Relaxed crystal structures

Mg2CoO3 (Immm), relaxed in r2SCAN+U:
{"group": "Immm", "cell": {"a": 2.986, "b": 8.947, "c": 4.237}, "sites": [["Co", "2a", 0, 0, 0], ["Mg", "4g", 0, 0.3347, 0], ["O", "2c", 0.5, 0.5, 0], ["O", "4h", 0, 0.3293, 0.5]]}

Mg5Co2O7 (C2/m), relaxed in r2SCAN+U:
{"group": "C2/m", "cell": {"a": 9.436, "b": 4.228, "c": 6.677, "beta": 98.06}, "sites": [["Co", "4i", 0.0721, 0, 0.2122], ["Mg", "4i", 0.2143, 0, 0.6413], ["Mg", "4i", 0.3584, 0, 0.0723], ["Mg", "2d", 0.5, 0, 0.5], ["O", "4i", 0.5715, 0, 0.2132], ["O", "4i", 0.7108, 0, 0.6401], ["O", "4i", 0.8532, 0, 0.0735], ["O", "2c", 0, 0, 0.5]]}

Mg5Co2O7 (C2/m), relaxed in r2SCAN+U:
{"group": "C2/m", "cell": {"a": 9.904, "b": 2.984, "c": 8.961, "beta": 95.99}, "sites": [["Co", "4i", 0.9284, 0, 0.2158], ["Mg", "4i", 0.7838, 0, 0.6439], ["Mg", "4i", 0.6411, 0, 0.0707], ["Mg", "2d", 0.5, 0, 0.5], ["O", "2a", 0, 0, 0], ["O", "4i", 0.8567, 0, 0.4314], ["O", "4i", 0.7178, 0, 0.8586], ["O", "4i", 0.5747, 0, 0.2872]]}
